Relaxed structures: RhSi on BAs(001)

The contact is strained to fit the semiconductor's face, in one or more orientations, and the learned potential PET-MAD chose the terminations. DFT then relaxed each cell, with the semiconductor's middle held.

A periodic cell with two interfaces (As44B40Rh24Si24), relaxed in r2SCAN:
132
Lattice="6.769 0 0 0 6.769 0 3.0918 3.0701 40.248" pbc="T T T"
As 3.385 1.692 0.598
As 6.769 1.692 0.598
As 3.385 5.077 0.598
As 6.769 5.077 0.598
B 1.692 1.692 1.795
B 5.077 1.692 1.795
B 1.692 5.077 1.795
B 5.077 5.077 1.795
As 1.692 3.385 2.991
As 5.077 3.385 2.991
As 1.692 6.769 2.991
As 5.077 6.769 2.991
B 3.384 3.382 4.191
B 6.77 3.384 4.193
B 3.385 6.77 4.193
B 6.769 6.767 4.191
As 3.387 1.692 5.396
As 6.77 1.689 5.39
As 3.386 5.074 5.389
As 6.771 5.077 5.395
B 1.689 1.69 6.591
B 5.084 1.692 6.593
B 1.699 5.076 6.591
B 5.074 5.074 6.59
As 1.69 3.382 7.788
As 5.082 3.384 7.795
As 1.698 6.767 7.794
As 5.074 6.765 7.788
B 3.38 3.372 8.98
B 6.776 3.39 9.001
B 3.391 6.776 9.001
B 6.765 6.757 8.979
As 3.388 1.705 10.222
As 6.768 1.672 10.163
As 3.384 5.057 10.162
As 6.772 5.089 10.22
B 1.644 1.671 11.389
B 5.131 1.704 11.407
B 1.746 5.088 11.405
B 5.028 5.056 11.388
As 1.576 3.373 12.549
As 4.961 6.757 12.55
As 5.159 3.393 12.64
As 1.774 6.777 12.64
Si 3.302 2.852 14.101
Si 6.687 6.236 14.101
Rh 6.829 3.913 14.379
Rh 3.445 7.298 14.379
Rh 6.061 1.331 15.643
Rh 2.677 4.715 15.643
Si 4.968 3.848 15.78
Si 1.583 7.232 15.78
Si 7.754 3.129 16.473
Si 4.37 6.514 16.473
Rh 3.456 2.125 16.635
Rh 6.841 5.51 16.635
Si 5.475 2.081 18
Rh 4.376 4.477 18.004
Si 2.09 5.466 18
Rh 7.761 7.861 18.004
Si 2.658 2.699 18.855
Rh 7.06 3.755 18.881
Si 6.043 6.084 18.855
Rh 3.676 7.139 18.881
Si 4.992 3.781 20.317
Rh 2.659 4.785 20.273
Si 1.608 7.166 20.317
Rh 6.043 8.169 20.273
Si 7.758 3.162 21.135
Si 4.374 6.547 21.135
Rh 3.371 2.111 21.181
Rh 6.755 5.496 21.181
Si 5.455 2.111 22.597
Rh 4.401 4.48 22.572
Si 2.071 5.496 22.597
Rh 7.786 7.864 22.572
Rh 7.064 3.777 23.449
Rh 3.679 7.162 23.449
Si 2.69 2.678 23.455
Si 6.075 6.063 23.455
Rh 2.646 4.697 24.817
Rh 6.031 8.082 24.817
Si 5.028 3.782 24.977
Si 8.412 7.167 24.977
Si 7.692 3.185 25.672
Si 4.308 6.569 25.672
Rh 3.442 2.092 25.809
Rh 6.826 5.476 25.809
Rh 4.248 4.706 27.07
Rh 7.632 8.091 27.07
Si 8.694 4.846 27.348
Si 5.31 8.231 27.348
As 8.155 2.991 28.809
As 4.77 6.375 28.809
As 4.791 3.189 28.898
As 8.175 6.573 28.897
B 3.075 3.017 30.042
B 6.46 6.403 30.043
B 6.491 3.119 30.06
B 3.107 6.505 30.06
As 3.077 4.76 31.227
As 6.46 8.145 31.23
As 6.493 4.765 31.286
As 3.109 8.149 31.288
B 4.775 4.757 32.447
B 8.16 8.141 32.449
B 8.178 4.767 32.467
B 4.793 8.152 32.471
As 4.786 3.075 33.66
As 8.169 3.067 33.653
As 4.785 6.449 33.654
As 8.17 6.457 33.659
B 3.091 3.064 34.856
B 6.478 3.073 34.857
B 6.477 6.449 34.856
B 3.093 6.458 34.857
As 3.091 4.761 36.052
As 6.478 4.761 36.058
As 3.093 8.146 36.058
As 6.476 8.145 36.054
B 4.784 4.762 37.257
B 8.169 4.762 37.257
B 4.784 8.147 37.257
B 8.169 8.147 37.257
As 4.784 3.07 38.453
As 8.169 3.07 38.453
As 4.784 6.455 38.453
As 8.169 6.455 38.453
B 3.092 3.07 39.65
B 6.476 3.07 39.65
B 3.092 6.455 39.65
B 6.476 6.455 39.65

A periodic cell with two interfaces (As36B32Rh28Si28), relaxed in r2SCAN:
124
Lattice="6.769 0 0 0 6.769 0 -1.6737 -1.6819 38.2781" pbc="T T T"
As 0 1.692 0.598
As 3.385 1.692 0.598
As 0 5.077 0.598
As 3.385 5.077 0.598
B 1.692 1.692 1.795
B 5.077 1.692 1.795
B 1.692 5.077 1.795
B 5.077 5.077 1.795
As 1.692 0 2.991
As 5.077 0 2.991
As 1.692 3.385 2.991
As 5.077 3.385 2.991
B 0.001 0.001 4.189
B 3.385 0 4.194
B 0 3.385 4.194
B 3.385 3.386 4.189
As -0.006 1.69 5.392
As 3.398 1.697 5.391
As 0.014 5.082 5.391
As 3.378 5.074 5.393
B 1.697 1.693 6.555
B 5.08 1.692 6.624
B 1.695 5.076 6.626
B 5.082 5.077 6.555
As 5.072 -0.053 7.792
As 1.704 0.054 7.791
As 1.688 3.331 7.793
As 5.088 3.438 7.791
B 0.008 0.001 8.969
B 3.39 0.004 9.037
B 0.005 3.389 9.037
B 3.394 3.386 8.97
As -0.407 1.659 10.152
As 3.711 1.724 10.19
As 2.977 5.043 10.153
As 0.327 5.109 10.191
Si 0.531 1.145 12.419
Si 3.916 4.53 12.419
Rh 2.876 2.151 12.472
Rh -0.508 5.536 12.472
Si 4.442 0.37 13.194
Si 1.058 3.754 13.194
Rh 2.165 -0.517 13.387
Rh 5.55 2.868 13.387
Rh -0.259 0.468 14.668
Si 2.134 1.529 14.708
Rh 3.125 3.853 14.668
Si 5.519 4.913 14.708
Si 4.896 2.107 15.548
Si 1.512 5.492 15.548
Rh 3.858 -0.302 15.64
Rh 0.473 3.082 15.64
Si 0.437 1.032 17.01
Rh 2.838 2.109 16.966
Si 3.822 4.417 17.01
Rh -0.546 5.493 16.966
Rh 2.109 -0.55 17.914
Si 4.428 0.44 17.866
Rh 5.494 2.835 17.914
Si 1.043 3.825 17.866
Rh -0.269 0.45 19.257
Si 2.136 1.521 19.311
Rh 3.115 3.835 19.257
Si 5.521 4.905 19.311
Rh 3.844 -0.278 20.219
Si 4.915 2.127 20.164
Rh 0.459 3.106 20.219
Si 1.531 5.511 20.164
Si 0.451 1.036 21.609
Rh 2.846 2.102 21.561
Si 3.835 4.421 21.609
Rh -0.539 5.486 21.561
Rh 2.12 -0.552 22.51
Si 4.428 0.43 22.464
Rh 5.504 2.833 22.51
Si 1.043 3.815 22.464
Rh -0.291 0.468 23.835
Rh 3.093 3.852 23.835
Si 2.119 1.507 23.929
Si 5.504 4.891 23.929
Rh 3.866 -0.264 24.808
Si 4.925 2.131 24.767
Rh 0.481 3.12 24.808
Si 1.541 5.515 24.767
Rh 2.88 2.163 26.089
Rh -0.504 5.547 26.089
Si 0.383 1.056 26.282
Si 3.767 4.44 26.282
Rh 2.164 -0.51 27.003
Rh 5.548 2.875 27.003
Si 4.543 0.53 27.055
Si 1.159 3.915 27.056
As 5.061 -0.404 29.322
As 1.741 0.329 29.283
As 1.677 2.98 29.322
As 5.126 3.713 29.283
B 0.022 0.01 30.438
B 3.407 3.394 30.438
B 3.404 0.013 30.505
B 0.02 3.397 30.505
As -0.035 1.692 31.683
As 3.457 1.708 31.684
As 0.073 5.093 31.684
As 3.35 5.077 31.682
B 1.711 1.702 32.851
B 5.096 1.703 32.921
B 1.711 5.088 32.921
B 5.096 5.086 32.85
As 1.714 0.02 34.085
As 5.092 -0.001 34.084
As 1.708 3.384 34.084
As 5.098 3.404 34.085
B 0.019 0.01 35.287
B 3.403 0.01 35.287
B 0.019 3.395 35.287
B 3.403 3.395 35.287
As 0.019 1.703 36.483
As 3.403 1.703 36.483
As 0.019 5.087 36.483
As 3.403 5.087 36.483
B 1.711 1.703 37.68
B 5.095 1.703 37.68
B 1.711 5.087 37.68
B 5.095 5.087 37.68
